Relaxed surfaces of GaCu3 (P63/mmc)

Miller indices refer to the conventional cell with roughly a = 5.2 Å, c = 4.2 Å. A slab's termination, or an adsorbate's site, needn't be the most stable one. Unless it was free, the lattice is the bulk crystal's, which may come from another functional.

A (10-10) slab (12 Cu and 4 Ga atoms), relaxed in RPBE:
16
Lattice="4.3086 0 0 0 5.3002 0 0 0 21.7901" pbc="T T F"
Ga 3.231 0 7.118
Cu 3.231 2.65 7.221
Cu 1.077 1.333 7.765
Cu 1.077 3.967 7.765
Cu 3.231 1.337 9.425
Cu 3.231 3.963 9.425
Ga 1.077 0 10.082
Cu 1.077 2.65 10.066
Cu 3.231 0 11.724
Ga 3.231 2.65 11.708
Cu 1.077 1.313 12.365
Cu 1.077 3.987 12.365
Cu 3.231 1.317 14.025
Cu 3.231 3.983 14.025
Cu 1.077 0 14.569
Ga 1.077 2.65 14.672

A (10-10) slab with H added as an adsorbate (24 Cu, 8 Ga and 1 H atoms), relaxed in RPBE with the first 16 atoms held:
33
Lattice="4.3086 5.3002 0 -4.3086 5.3002 0 0 0 21.7901" pbc="T T F"
Ga -1.077 5.3 5.868
Ga 3.231 5.3 5.868
Cu -1.077 2.65 5.971
Cu -1.077 7.95 5.971
Cu 1.077 1.333 6.515
Cu 1.077 3.967 6.515
Cu 1.077 6.633 6.515
Cu 1.077 9.268 6.515
Cu -1.077 1.337 8.175
Cu -1.077 3.963 8.175
Cu -1.077 6.638 8.175
Cu -1.077 9.263 8.175
Cu 1.077 2.65 8.816
Ga -3.231 5.3 8.832
Ga 1.077 5.3 8.832
Cu 1.077 7.95 8.816
Cu 3.229 5.3 10.445
Ga -1.075 2.645 10.498
Cu -1.075 5.3 10.48
Ga -1.075 7.956 10.498
Cu -3.239 3.997 11.097
Cu 1.083 3.994 11.104
Cu -3.239 6.603 11.097
Cu 1.083 6.607 11.104
Cu -1.143 3.981 12.778
Cu 3.193 3.991 12.825
Cu -1.143 6.619 12.778
Cu 3.193 6.609 12.825
Cu -3.288 5.3 13.344
Cu 0.995 5.3 13.305
Ga 1.035 2.675 13.392
Ga 1.035 7.925 13.392
H 3.652 5.3 13.89

A (10-10) slab with H added as an adsorbate (24 Cu, 8 Ga and 1 H atoms), relaxed in RPBE with the first 16 atoms held:
33
Lattice="4.3086 5.3002 0 -4.3086 5.3002 0 0 0 21.7901" pbc="T T F"
Ga -1.077 5.3 5.868
Ga 3.231 5.3 5.868
Cu -1.077 2.65 5.971
Cu -1.077 7.95 5.971
Cu 1.077 1.333 6.515
Cu 1.077 3.967 6.515
Cu 1.077 6.633 6.515
Cu 1.077 9.268 6.515
Cu -1.077 1.337 8.175
Cu -1.077 3.963 8.175
Cu -1.077 6.638 8.175
Cu -1.077 9.263 8.175
Cu 1.077 2.65 8.816
Ga -3.231 5.3 8.832
Ga 1.077 5.3 8.832
Cu 1.077 7.95 8.816
Cu 3.231 5.3 10.432
Ga -1.077 2.648 10.498
Cu -1.077 5.3 10.473
Ga -1.077 7.953 10.498
Cu -3.237 3.998 11.103
Cu 1.082 3.998 11.103
Cu -3.237 6.602 11.103
Cu 1.082 6.602 11.103
Cu -1.077 3.994 12.785
Cu 3.231 3.978 12.795
Cu -1.077 6.606 12.785
Cu 3.231 6.622 12.795
Cu -3.253 5.3 13.338
Cu 1.099 5.3 13.338
Ga 1.077 2.65 13.39
Ga 1.077 7.95 13.39
H 3.231 5.3 13.873

A (10-10) slab with H added as an adsorbate (24 Cu, 8 Ga and 1 H atoms), relaxed in RPBE with the first 16 atoms held:
33
Lattice="4.3086 5.3002 0 -4.3086 5.3002 0 0 0 21.7901" pbc="T T F"
Ga -1.077 5.3 5.868
Ga 3.231 5.3 5.868
Cu -1.077 2.65 5.971
Cu -1.077 7.95 5.971
Cu 1.077 1.333 6.515
Cu 1.077 3.967 6.515
Cu 1.077 6.633 6.515
Cu 1.077 9.268 6.515
Cu -1.077 1.337 8.175
Cu -1.077 3.963 8.175
Cu -1.077 6.638 8.175
Cu -1.077 9.263 8.175
Cu 1.077 2.65 8.816
Ga -3.231 5.3 8.832
Ga 1.077 5.3 8.832
Cu 1.077 7.95 8.816
Ga -1.077 2.65 10.439
Ga -1.077 7.95 10.439
Cu -1.087 5.3 10.489
Cu 3.241 5.3 10.489
Cu -3.231 4 11.146
Cu 1.077 3.985 11.097
Cu -3.231 6.6 11.146
Cu 1.077 6.615 11.097
Cu -1.062 3.965 12.753
Cu 3.216 3.965 12.753
Cu -1.062 6.635 12.753
Cu 3.216 6.635 12.753
Cu 1.077 5.3 13.302
Ga 1.077 2.64 13.443
Cu -3.231 5.3 13.393
Ga 1.077 7.96 13.443
H -3.231 5.3 14.918

A (10-10) slab with CH3 added as an adsorbate (1 C, 24 Cu, 8 Ga and 3 H atoms), relaxed in RPBE with the first 16 atoms held:
36
Lattice="4.3086 5.3002 0 -4.3086 5.3002 0 0 0 21.7901" pbc="T T F"
Ga -1.077 5.3 5.868
Ga 3.231 5.3 5.868
Cu -1.077 2.65 5.971
Cu -1.077 7.95 5.971
Cu 1.077 1.333 6.515
Cu 1.077 3.967 6.515
Cu 1.077 6.633 6.515
Cu 1.077 9.268 6.515
Cu -1.077 1.337 8.175
Cu -1.077 3.963 8.175
Cu -1.077 6.638 8.175
Cu -1.077 9.263 8.175
Cu 1.077 2.65 8.816
Ga -3.231 5.3 8.832
Ga 1.077 5.3 8.832
Cu 1.077 7.95 8.816
Ga -1.069 2.649 10.439
Ga -1.085 7.949 10.439
Cu -1.077 5.298 10.452
Cu 3.231 5.298 10.452
Cu -3.231 3.977 11.081
Cu 1.077 6.62 11.083
Cu 1.077 1.342 11.222
Cu 1.077 3.956 11.221
Cu -1.058 1.322 12.736
Cu -1.056 3.97 12.737
Cu 3.21 3.97 12.737
Cu -1.097 6.622 12.736
Cu -3.231 5.234 13.292
Cu 1.077 5.357 13.296
Ga 1.077 7.946 13.43
Ga 1.077 2.646 13.77
C 1.077 2.619 15.802
H 1.077 1.581 16.159
H 0.179 3.132 16.17
H 1.975 3.132 16.17

A (10-10) slab with CH3 added as an adsorbate (1 C, 24 Cu, 8 Ga and 3 H atoms), relaxed in RPBE with the first 16 atoms held:
36
Lattice="4.3086 5.3002 0 -4.3086 5.3002 0 0 0 21.7901" pbc="T T F"
Ga -1.077 5.3 5.868
Ga 3.231 5.3 5.868
Cu -1.077 2.65 5.971
Cu -1.077 7.95 5.971
Cu 1.077 1.333 6.515
Cu 1.077 3.967 6.515
Cu 1.077 6.633 6.515
Cu 1.077 9.268 6.515
Cu -1.077 1.337 8.175
Cu -1.077 3.963 8.175
Cu -1.077 6.638 8.175
Cu -1.077 9.263 8.175
Cu 1.077 2.65 8.816
Ga -3.231 5.3 8.832
Ga 1.077 5.3 8.832
Cu 1.077 7.95 8.816
Ga -1.075 2.65 10.439
Ga -1.079 7.951 10.439
Cu -1.089 5.3 10.479
Cu 3.243 5.3 10.479
Cu 1.077 3.986 11.085
Cu 1.077 6.614 11.081
Cu -3.232 4.016 11.186
Cu -3.232 6.585 11.186
Cu -1.076 1.327 12.747
Cu -1.077 3.974 12.749
Cu 3.231 3.974 12.749
Cu -1.079 6.627 12.747
Cu 1.077 5.301 13.29
Ga 1.077 2.681 13.414
Ga 1.077 7.923 13.413
Cu -3.231 5.295 13.572
C -3.228 5.298 15.592
H 0.171 0.507 15.933
H -2.337 5.837 15.933
H -3.21 4.273 15.982
